Relaxed structures from a DFT study of interstitial H in amorphous Ga-Zn oxide (Ga:Zn = 1:5)

They can include metastable forms and reference structures, such as a clean host or a free molecule. Learned potentials proposed many of the starting structures, and made any amorphous part.

A periodic cell (Ga12HO78Zn60, charge -1), relaxed in r2SCAN:
151
Lattice="12.244 0 0 0 12.244 0 0 0 12.244" pbc="T T T"
Zn 0.092 9.205 0.025
O 4.862 12.171 0.175
Zn 10.85 1.971 0.333
Ga 1.024 3.394 0.255
O 10.344 9.552 0.336
Ga 3.728 8.281 0.409
Zn 5.714 10.348 0.367
O 7.634 10.434 0.395
Zn 7.676 2.52 0.482
O 0.93 5.164 0.687
Ga 8.704 8.964 0.754
O 1.588 12.241 0.76
Zn 5.814 4.484 1.141
Zn 2.752 5.707 1.189
Zn 11.53 6.235 1.277
O 9.359 2.472 1.403
O 9.723 5.605 1.433
Zn 10.911 11.128 1.413
O 5.092 8.925 1.62
O 0.306 2.514 1.737
Zn 2.111 10.582 1.684
O 4.1 4.635 1.894
O 2.771 7.488 1.912
O 0.234 10.03 1.861
Zn 5.172 0.786 1.974
O 6.26 2.521 1.952
Ga 1.455 1.091 2.178
O 3.307 1.424 2.315
O 6.481 5.968 2.494
O 8.174 8.864 2.568
O 9.528 11.83 2.553
Zn 6.428 7.888 2.666
Zn 8.435 5.549 2.807
Ga 9.328 1.364 2.853
Zn 7.855 10.902 2.877
O 5.95 11.475 2.883
O 12.133 6.942 3.005
Zn 3.571 3.128 3.053
Zn 11.995 8.944 3.295
Zn 4.757 9.911 3.286
O 3.013 10.672 3.45
Zn 1.882 7.181 3.537
Zn 0.016 3.378 3.583
Zn 4.915 5.466 3.571
Ga 6.699 2.918 3.737
O 1.025 0.569 3.856
O 10.669 2.097 3.897
O 1.893 3.79 3.913
O 7.845 1.478 4.064
O 5.083 3.6 4.291
O 7.931 4.205 4.263
Zn 8.98 8.463 4.315
Zn 10.894 6.375 4.376
O 8.95 6.545 4.404
O 5.762 8.603 4.43
Zn 2.804 0.212 4.525
O 3.401 6.206 4.634
O 10.774 9.175 4.741
O 4.576 0.95 4.849
O 11.253 4.516 4.841
O 1.144 8.501 4.8
Zn 6.031 11.911 4.834
Zn 11.732 0.849 4.941
Zn 9.615 3.46 4.926
O 7.858 11.072 4.93
Zn 2.394 9.893 5.139
Ga 2.541 4.716 5.336
Zn 8.605 0.569 5.662
Zn 7.662 5.673 5.676
Zn 4.676 7.487 5.668
Zn 6.835 9.566 5.915
Zn 9.887 10.32 6.098
O 10.423 12.234 6.124
Ga 4.711 2.157 6.212
Ga 12.195 8.499 6.216
O 8.485 8.673 6.232
O 3.568 8.904 6.328
O 2.098 11.502 6.273
O 11.204 6.933 6.362
O 0.321 1.719 6.547
O 3.467 3.526 6.484
O 5.866 6.174 6.532
O 9.29 2.654 6.638
O 5.605 10.901 6.573
O 1.337 4.961 6.731
Zn 11.618 5.026 6.715
O 6.181 3.116 6.81
Zn 1.652 2.924 7.176
O 11.762 10.059 7.175
Zn 0.327 11.928 7.169
Zn 9.566 7.465 7.319
Zn 3.76 11.247 7.25
Zn 4.974 4.668 7.477
O 8.43 5.909 7.51
O 7.872 0.717 7.59
O 4.449 0.899 7.626
Zn 10.983 2.216 7.574
Ga 7.726 2.58 7.644
H 8.939 10.589 7.595
O 1.046 8.018 7.896
Ga 2.855 8.552 7.963
Zn 6.207 12.118 7.986
Zn 6.81 6.869 8.205
O 11.025 4.063 8.276
Zn 1.711 6.095 8.261
Zn 9.567 12.096 8.272
O 3.489 6.919 8.454
O 11.531 0.537 8.834
Zn 9.168 4.757 8.9
Zn 11.898 9.118 8.927
O 3.397 10.037 8.93
O 1.99 2.527 8.974
O 6.913 8.708 9.002
Zn 8.611 9.615 9.048
O 10.127 8.259 9.075
O 7.818 3.425 9.228
Zn 3.651 1.445 9.285
O 4.401 4.436 9.31
Zn 5.273 9.738 9.591
O 6.001 11.502 9.769
O 1.226 5.213 9.914
Zn 0.753 1.402 9.959
O 6.31 6.14 9.955
O 9.392 11.134 9.975
Zn 11.671 4.413 10.091
Zn 4.377 6.302 10.07
Zn 2.774 3.862 10.159
Zn 6.16 3.87 10.194
O 2.375 0.268 10.304
O 5.112 2.093 10.419
O 0.325 10.086 10.446
Zn 11.26 11.502 10.499
O 9.997 5.386 10.567
Zn 2.274 10.61 10.573
Zn 10.233 7.357 10.8
Zn 6.772 7.772 10.88
Ga 5.951 0.604 11.013
O 12.02 2.781 11.203
Zn 1.317 6.507 11.339
O 5.155 8.816 11.319
O 7.599 1.009 11.625
O 3.265 6.688 11.641
Zn 8.763 11.752 11.725
O 11.927 7.348 11.838
O 8.42 7.525 11.842
O 2.643 2.903 11.875
O 7.092 4.272 12.018
O 10.696 0.127 12.136
Zn 3.077 0.929 12.074
Zn 8.689 5.409 12.063
O 2.474 9.593 12.24

A periodic cell (Ga12HO78Zn60, charge -1), relaxed in HSE06:
151
Lattice="12.244 0 0 0 12.244 0 0 0 12.244" pbc="T T T"
Zn 0.076 9.204 0.026
O 2.479 9.596 0.006
O 4.872 12.176 0.179
Zn 10.859 1.96 0.332
Ga 1.021 3.399 0.251
O 10.336 9.549 0.346
Ga 3.725 8.285 0.412
Zn 5.714 10.346 0.363
O 7.632 10.435 0.392
Zn 7.682 2.515 0.479
O 0.937 5.165 0.681
O 1.585 0.007 0.778
Ga 8.697 8.971 0.754
Zn 5.835 4.477 1.158
Zn 2.77 5.708 1.163
Zn 11.529 6.234 1.274
O 9.364 2.456 1.397
O 9.722 5.595 1.435
Zn 10.899 11.127 1.415
O 5.089 8.93 1.617
O 0.315 2.523 1.732
Zn 2.095 10.587 1.689
O 4.106 4.633 1.88
O 2.791 7.475 1.917
O 0.223 10.027 1.863
Zn 5.181 0.791 1.974
O 6.282 2.525 1.966
Ga 1.471 1.111 2.182
O 3.317 1.444 2.281
O 6.482 5.978 2.495
O 8.172 8.868 2.567
O 9.523 11.841 2.556
Zn 6.424 7.899 2.669
Zn 8.434 5.559 2.813
Ga 9.325 1.37 2.855
Zn 7.855 10.906 2.887
O 5.949 11.48 2.895
Zn 3.578 3.134 3.048
O 12.134 6.935 3.005
Zn 12 8.93 3.293
Zn 4.755 9.915 3.277
Zn 1.882 7.173 3.53
O 3.01 10.668 3.46
Zn 0.019 3.39 3.576
Zn 4.906 5.464 3.554
Ga 6.707 2.928 3.748
O 1.038 0.598 3.854
O 10.669 2.101 3.888
O 1.899 3.793 3.914
O 7.857 1.494 4.076
O 5.09 3.612 4.279
O 7.935 4.213 4.272
Zn 8.981 8.466 4.319
Zn 10.896 6.374 4.383
O 8.953 6.553 4.404
O 5.758 8.603 4.434
Zn 2.794 0.195 4.544
O 3.401 6.2 4.638
O 10.778 9.163 4.738
O 11.249 4.514 4.839
O 1.145 8.494 4.8
Zn 6.026 11.92 4.837
Zn 11.738 0.871 4.936
O 4.563 0.957 4.854
Zn 9.615 3.45 4.927
O 7.861 11.081 4.932
Zn 2.395 9.882 5.144
Ga 2.551 4.708 5.334
Zn 8.62 0.564 5.669
Zn 7.663 5.686 5.68
Zn 4.67 7.485 5.67
Zn 6.84 9.577 5.904
Zn 9.901 10.32 6.093
O 10.444 12.231 6.126
Ga 4.701 2.139 6.228
Ga 12.197 8.495 6.21
O 8.489 8.681 6.236
O 3.572 8.906 6.339
O 2.092 11.49 6.277
O 11.215 6.931 6.364
O 3.47 3.517 6.475
O 5.865 6.176 6.539
O 0.324 1.718 6.551
O 9.289 2.647 6.642
O 5.604 10.908 6.566
O 1.349 4.952 6.728
Zn 11.632 5.021 6.705
O 6.174 3.095 6.802
Zn 1.657 2.922 7.18
O 11.758 10.044 7.171
Zn 0.307 11.925 7.17
Zn 9.574 7.463 7.311
Zn 3.757 11.236 7.253
Zn 4.98 4.653 7.471
O 8.433 5.917 7.511
O 7.868 0.72 7.589
O 4.439 0.887 7.632
Zn 10.986 2.213 7.576
Ga 7.722 2.575 7.633
H 8.915 10.601 7.584
O 1.052 8.02 7.889
Ga 2.855 8.552 7.966
Zn 6.205 12.115 7.985
Zn 6.811 6.865 8.213
O 11.028 4.062 8.268
Zn 1.716 6.098 8.254
Zn 9.553 12.095 8.283
O 3.485 6.924 8.454
O 11.527 0.539 8.845
Zn 9.168 4.75 8.892
Zn 11.902 9.106 8.92
O 3.393 10.028 8.934
O 1.998 2.52 8.973
O 6.912 8.708 9.005
Zn 8.618 9.604 9.039
O 10.13 8.254 9.073
O 7.808 3.429 9.206
Zn 3.648 1.428 9.294
O 4.402 4.439 9.308
Zn 5.274 9.741 9.603
O 5.982 11.512 9.769
O 1.221 5.218 9.905
Zn 0.759 1.407 9.962
O 6.304 6.144 9.961
O 9.382 11.126 9.973
Zn 11.666 4.413 10.083
Zn 4.374 6.303 10.062
Zn 2.771 3.861 10.152
Zn 6.159 3.864 10.196
O 2.37 0.267 10.323
O 5.103 2.091 10.426
O 0.317 10.079 10.443
Zn 11.244 11.491 10.498
O 9.992 5.386 10.559
Zn 2.264 10.607 10.577
Zn 10.224 7.353 10.802
Zn 6.773 7.772 10.877
Ga 5.945 0.608 11.013
O 12.019 2.789 11.206
Zn 1.311 6.5 11.335
O 5.155 8.815 11.325
O 7.594 1.014 11.611
O 3.26 6.7 11.636
Zn 8.755 11.757 11.718
O 11.923 7.347 11.837
O 8.417 7.532 11.85
O 2.632 2.909 11.869
O 7.096 4.267 12.018
O 10.694 0.121 12.133
Zn 3.076 0.934 12.09
Zn 8.695 5.407 12.062

A periodic cell (Ga12HO78Zn60, charge -1), relaxed in r2SCAN:
151
Lattice="12.244 0 0 0 12.244 0 0 0 12.244" pbc="T T T"
O 2.464 9.604 0.008
O 7.537 10.245 0.119
O 4.907 12.121 0.244
Zn 7.626 2.366 0.342
Ga 0.913 3.339 0.281
O 10.253 9.583 0.255
Ga 3.658 8.244 0.422
Zn 5.649 10.271 0.392
O 0.866 5.137 0.677
Ga 8.659 8.891 0.704
O 1.556 0.003 0.821
O 9.414 2.392 1.057
Zn 5.843 4.441 1.123
Zn 2.708 5.628 1.161
Zn 11.521 6.214 1.325
Zn 10.993 11.183 1.257
O 9.699 5.619 1.532
O 5.028 8.894 1.678
Zn 2.087 10.573 1.697
O 0.202 9.999 1.823
O 6.315 2.481 1.882
O 0.398 2.566 1.856
O 4.135 4.651 1.868
O 2.705 7.424 1.887
Zn 5.198 0.767 2.039
Ga 1.48 1.124 2.227
O 3.356 1.46 2.212
O 9.535 11.872 2.326
O 6.497 5.96 2.524
O 8.067 8.948 2.486
Ga 9.462 1.434 2.611
Zn 6.386 7.872 2.682
Zn 8.436 5.578 2.922
Zn 7.927 11.006 2.898
O 6.015 11.468 2.934
Zn 3.535 3.155 3.004
O 12.097 6.924 3.058
Zn 11.973 8.93 3.28
Zn 4.81 9.931 3.339
Zn 1.854 7.161 3.528
O 3.036 10.642 3.468
Zn 12.232 3.496 3.555
Zn 4.92 5.434 3.566
Ga 6.777 2.888 3.673
O 10.665 2.088 3.839
O 1.149 0.624 3.929
O 7.978 1.479 3.884
O 1.905 3.909 3.871
Zn 8.944 8.535 4.13
O 5.127 3.529 4.23
O 7.96 4.194 4.323
Zn 10.797 6.439 4.435
O 8.803 6.693 4.536
O 5.913 8.672 4.522
Zn 2.874 0.164 4.574
O 3.459 6.256 4.621
O 10.64 9.138 4.601
O 4.627 0.931 4.804
O 11.097 4.543 4.763
O 1.132 8.495 4.816
O 7.987 11.149 4.948
Zn 6.123 11.944 4.887
Zn 11.899 1.068 5.003
Zn 9.599 3.309 5.031
Zn 2.389 9.889 5.162
Ga 2.548 4.784 5.321
Zn 8.946 0.569 5.473
Zn 7.571 5.597 5.727
Zn 4.724 7.526 5.668
Zn 6.995 9.648 5.981
O 10.724 12.137 6.008
Ga 4.716 2.229 6.098
Zn 10.114 10.322 6.061
Ga 0.13 8.302 6.344
O 3.615 8.944 6.34
O 2.119 11.495 6.313
O 3.449 3.558 6.436
O 11.23 6.872 6.375
O 0.048 2.297 6.457
O 9.106 2.227 6.627
Zn 11.657 4.802 6.621
O 5.82 6.161 6.553
O 5.743 11.002 6.648
O 1.35 5.088 6.686
O 6.174 3.167 6.756
O 8.684 9.168 6.832
Zn 0.306 11.728 7.143
Zn 1.636 2.952 7.186
O 11.781 9.865 7.168
Zn 9.63 7.475 7.302
Zn 3.831 11.289 7.301
Zn 4.923 4.662 7.507
O 8.381 6.029 7.493
O 4.462 0.972 7.559
Ga 7.531 2.334 7.691
Zn 6.308 0.136 7.943
Zn 10.868 2.039 7.862
O 1.14 7.969 7.965
Ga 2.943 8.549 7.992
O 10.881 4.08 8.205
Zn 6.724 6.853 8.244
Zn 1.799 6.054 8.285
O 3.575 6.909 8.446
O 11.951 0.452 8.733
Zn 9.127 4.844 8.831
O 2.104 2.532 8.938
Zn 8.582 9.517 8.86
O 3.402 10.056 8.939
O 6.841 8.669 9.04
Zn 11.909 9.011 8.983
O 7.749 3.504 9.102
O 10.151 8.191 9.128
Zn 3.762 1.497 9.278
O 4.366 4.417 9.334
Zn 8.346 0.543 9.361
Zn 5.274 9.747 9.629
H 9.079 2.648 9.71
O 9.252 11.115 9.655
O 5.88 11.558 9.66
O 9.748 1.92 9.754
O 1.192 5.193 9.888
Zn 0.937 1.357 9.956
Zn 11.642 4.347 9.985
O 6.284 6.101 10.002
Zn 4.353 6.285 10.121
Zn 11.187 11.501 10.094
Zn 2.738 3.858 10.218
Zn 6.15 3.921 10.201
O 2.562 0.29 10.39
O 0.316 10.089 10.417
O 5.16 2.11 10.514
O 9.963 5.289 10.582
Zn 2.264 10.642 10.591
Zn 10.194 7.257 10.817
Zn 6.755 7.754 10.911
Ga 5.872 0.526 11.033
O 12.093 2.748 11.108
Zn 1.232 6.456 11.343
O 5.092 8.755 11.337
O 7.666 0.835 11.368
O 3.189 6.658 11.634
Zn 10.448 1.876 11.73
Zn 8.862 11.437 11.685
O 2.592 2.943 11.927
O 11.872 7.338 11.875
O 8.393 7.406 11.871
O 10.684 12.219 11.853
O 7.12 4.191 12.007
Zn 8.724 5.315 12.137
Zn 3.081 0.988 12.182
Zn 0.025 9.216 12.206

A periodic cell (Ga12HO78Zn60, charge -1), relaxed in HSE06:
151
Lattice="12.244 0 0 0 12.244 0 0 0 12.244" pbc="T T T"
O 2.487 9.614 0.015
O 7.533 10.255 0.138
O 4.913 12.129 0.242
Zn 7.629 2.372 0.348
Ga 0.915 3.344 0.279
O 10.236 9.593 0.264
Ga 3.66 8.246 0.423
Zn 5.643 10.272 0.385
O 0.873 5.139 0.671
Ga 8.647 8.899 0.704
O 1.556 0.016 0.834
O 9.413 2.385 1.06
Zn 5.856 4.435 1.141
Zn 2.723 5.633 1.143
Zn 11.519 6.211 1.319
Zn 10.975 11.187 1.27
O 9.696 5.612 1.529
O 5.029 8.895 1.674
Zn 2.07 10.577 1.692
O 0.189 9.996 1.815
O 6.328 2.486 1.895
O 0.413 2.581 1.856
O 4.135 4.645 1.859
O 2.724 7.418 1.89
Zn 5.202 0.774 2.032
Ga 1.489 1.141 2.228
O 3.361 1.464 2.214
O 9.525 11.883 2.338
O 6.494 5.967 2.524
O 8.069 8.947 2.485
Ga 9.455 1.44 2.616
Zn 6.383 7.881 2.687
Zn 8.431 5.58 2.921
Zn 7.918 11.007 2.905
O 6.007 11.476 2.941
Zn 3.543 3.157 3.009
O 12.101 6.917 3.054
Zn 11.983 8.919 3.275
Zn 4.806 9.933 3.327
Zn 1.859 7.151 3.524
O 3.031 10.636 3.472
Zn 12.242 3.498 3.56
Zn 4.911 5.427 3.552
Ga 6.777 2.897 3.686
O 10.666 2.091 3.831
O 1.149 0.638 3.92
O 7.982 1.496 3.894
O 1.913 3.909 3.883
Zn 8.955 8.528 4.118
O 5.132 3.54 4.225
O 7.96 4.2 4.329
Zn 10.811 6.431 4.439
O 8.817 6.692 4.527
O 5.909 8.67 4.524
Zn 2.864 0.154 4.57
O 3.459 6.247 4.627
O 10.645 9.135 4.587
O 4.612 0.94 4.818
O 11.101 4.536 4.773
O 1.134 8.488 4.812
Zn 6.112 11.954 4.885
Zn 11.892 1.065 4.991
Zn 9.596 3.303 5.02
O 7.978 11.158 4.95
Zn 2.388 9.882 5.163
Ga 2.56 4.774 5.328
Zn 8.95 0.566 5.474
Zn 7.581 5.616 5.727
Zn 4.722 7.522 5.668
Zn 6.992 9.664 5.981
Zn 10.127 10.312 6.048
O 10.727 12.128 6.001
Ga 4.702 2.207 6.127
Ga 0.137 8.304 6.337
O 3.61 8.937 6.342
O 2.111 11.487 6.308
O 3.453 3.551 6.438
O 11.241 6.878 6.373
O 0.065 2.261 6.465
O 9.106 2.225 6.625
Zn 11.667 4.813 6.622
O 5.826 6.163 6.56
O 5.729 11.006 6.637
O 1.361 5.073 6.69
O 6.165 3.141 6.757
O 8.686 9.172 6.823
Zn 0.295 11.732 7.147
Zn 1.638 2.951 7.191
O 11.787 9.858 7.16
Zn 9.638 7.483 7.298
Zn 3.817 11.28 7.299
Zn 4.934 4.648 7.503
O 8.394 6.036 7.492
O 4.44 0.958 7.572
Ga 7.537 2.333 7.684
Zn 6.284 0.125 7.949
Zn 10.872 2.039 7.855
O 1.144 7.972 7.954
Ga 2.943 8.547 7.989
O 10.891 4.078 8.2
Zn 6.736 6.849 8.249
Zn 1.798 6.058 8.281
O 3.568 6.913 8.445
O 11.951 0.448 8.747
Zn 9.133 4.834 8.821
O 2.104 2.533 8.943
Zn 8.591 9.515 8.852
O 3.404 10.044 8.938
O 6.847 8.669 9.037
Zn 11.917 9.006 8.972
O 7.749 3.503 9.089
O 10.157 8.192 9.124
Zn 3.753 1.49 9.293
O 4.369 4.421 9.336
Zn 8.35 0.547 9.382
Zn 5.277 9.745 9.633
H 9.074 2.652 9.702
O 9.246 11.113 9.661
O 5.892 11.553 9.673
O 9.743 1.931 9.756
O 1.186 5.203 9.884
Zn 0.939 1.361 9.958
Zn 11.639 4.347 9.985
O 6.282 6.104 10.002
Zn 4.353 6.291 10.112
Zn 11.178 11.499 10.101
Zn 2.732 3.864 10.213
Zn 6.154 3.918 10.199
O 2.554 0.283 10.396
O 0.308 10.081 10.414
O 5.162 2.104 10.51
O 9.96 5.294 10.573
Zn 2.257 10.635 10.593
Zn 10.187 7.257 10.812
Zn 6.757 7.754 10.903
Ga 5.875 0.528 11.033
O 12.091 2.756 11.115
Zn 1.229 6.454 11.346
O 5.098 8.753 11.34
O 7.661 0.838 11.374
O 3.189 6.668 11.63
Zn 10.451 1.871 11.731
Zn 8.857 11.435 11.683
O 2.584 2.941 11.92
O 11.866 7.339 11.871
O 8.393 7.418 11.872
O 10.681 12.219 11.858
O 7.119 4.191 12.007
Zn 8.726 5.317 12.13
Zn 3.076 0.985 12.183
Zn 12.233 9.219 12.201

A periodic cell (Ga12O78Zn60), relaxed in r2SCAN:
150
Lattice="12.244 0 0 0 12.244 0 0 0 12.244" pbc="T T T"
O 10.235 9.638 0.207
O 4.933 12.146 0.191
Ga 0.982 3.356 0.284
Zn 7.688 2.431 0.368
Ga 3.706 8.262 0.42
Zn 5.678 10.295 0.422
O 7.599 10.347 0.417
O 0.911 5.154 0.67
Ga 8.699 8.857 0.75
O 1.538 0.003 0.793
O 9.492 2.426 1.018
Zn 5.859 4.472 1.132
Zn 2.744 5.665 1.156
Zn 11.078 11.24 1.237
Zn 11.538 6.193 1.319
O 9.705 5.637 1.56
O 5.087 8.848 1.666
Zn 2.099 10.567 1.655
O 0.423 2.586 1.842
O 0.214 9.977 1.794
O 6.326 2.505 1.864
O 4.147 4.665 1.883
O 2.716 7.459 1.877
Zn 5.211 0.786 2.002
Ga 1.466 1.12 2.202
O 3.355 1.438 2.205
O 9.604 11.869 2.324
Ga 9.52 1.433 2.547
O 8.148 8.844 2.53
O 6.514 5.919 2.561
Zn 6.431 7.839 2.7
Zn 7.924 10.96 2.671
O 6.01 11.445 2.835
Zn 3.521 3.155 2.96
Zn 8.454 5.59 2.955
O 12.108 6.906 3.049
Zn 12.001 8.912 3.257
Zn 4.821 9.899 3.305
O 3.053 10.627 3.414
Zn 0.003 3.502 3.535
Zn 1.866 7.132 3.507
Ga 6.798 2.888 3.648
Zn 4.929 5.409 3.597
O 7.999 1.469 3.818
O 10.691 2.074 3.819
O 1.146 0.626 3.904
O 1.914 3.917 3.853
O 5.126 3.473 4.234
Zn 9.005 8.585 4.21
O 7.963 4.182 4.366
Zn 10.811 6.437 4.429
Zn 2.894 0.151 4.475
O 5.902 8.646 4.507
O 3.476 6.251 4.635
O 8.818 6.712 4.562
O 10.748 9.092 4.669
O 4.655 0.879 4.757
O 11.113 4.536 4.755
O 1.16 8.451 4.801
O 8.005 11.064 4.81
Zn 6.187 11.929 4.757
Zn 11.914 1.053 5.011
Zn 9.63 3.288 4.969
Zn 2.38 9.863 5.082
Zn 8.981 0.493 5.298
Ga 2.536 4.787 5.311
Zn 7.589 5.672 5.723
Zn 4.718 7.534 5.679
Zn 7.031 9.61 5.897
Ga 4.687 2.232 5.986
O 10.694 12.127 5.969
Zn 10.129 10.314 6.096
O 2.103 11.478 6.213
Ga 0.081 8.333 6.287
O 3.636 9.006 6.328
O 3.435 3.544 6.414
O 11.222 6.871 6.382
O 0.024 2.241 6.499
O 5.774 10.989 6.526
O 9.046 2.158 6.568
Zn 11.644 4.854 6.616
O 5.83 6.162 6.56
O 1.348 5.071 6.682
O 6.094 3.152 6.759
O 8.695 9.128 6.805
Zn 3.782 11.189 7.14
Zn 0.354 11.715 7.124
Zn 1.607 2.969 7.179
O 11.789 9.882 7.174
Zn 9.618 7.404 7.35
O 4.417 0.953 7.492
Ga 7.69 2.882 7.483
Zn 4.84 4.697 7.495
O 8.403 5.907 7.547
O 1.15 7.994 7.92
Zn 10.957 2.039 7.979
Ga 2.951 8.559 7.971
Zn 5.986 12.184 7.976
O 10.922 4.141 8.203
Zn 1.769 6.085 8.26
Zn 6.762 6.812 8.261
O 3.581 6.908 8.391
O 12.079 0.36 8.74
Zn 8.603 9.542 8.842
O 2.103 2.551 8.927
O 3.487 10.069 8.906
Zn 9.186 4.717 8.984
O 6.88 8.652 9.022
Zn 11.932 9.006 8.966
O 7.668 3.509 9.124
O 10.159 8.2 9.122
Zn 3.749 1.532 9.232
O 4.34 4.428 9.331
Zn 5.334 9.748 9.613
Zn 8.674 0.729 9.73
O 9.957 2.027 9.67
O 9.259 11.133 9.673
O 6.196 11.536 9.688
O 1.215 5.238 9.887
Zn 0.974 1.346 9.966
Zn 11.688 4.337 9.988
O 6.261 6.106 10.013
Zn 4.331 6.303 10.09
Zn 11.241 11.496 10.094
Zn 2.71 3.879 10.216
Zn 6.097 3.945 10.22
O 2.621 0.289 10.369
O 5.247 2.069 10.359
O 0.358 10.056 10.417
Zn 2.296 10.646 10.571
O 10.017 5.29 10.653
Zn 10.211 7.26 10.804
Zn 6.77 7.741 10.908
Ga 5.95 0.552 11.033
O 12.196 2.764 11.101
O 5.173 8.821 11.336
Zn 1.249 6.491 11.351
O 7.718 0.847 11.474
Zn 10.488 1.937 11.624
O 3.218 6.702 11.623
Zn 8.954 11.341 11.741
O 10.73 0.013 11.834
O 2.665 2.949 11.93
O 11.87 7.34 11.889
O 8.409 7.426 11.867
O 7.12 4.219 11.999
Zn 3.089 0.973 12.168
Zn 8.744 5.316 12.169
Zn 12.237 9.218 12.186
O 2.561 9.646 12.233
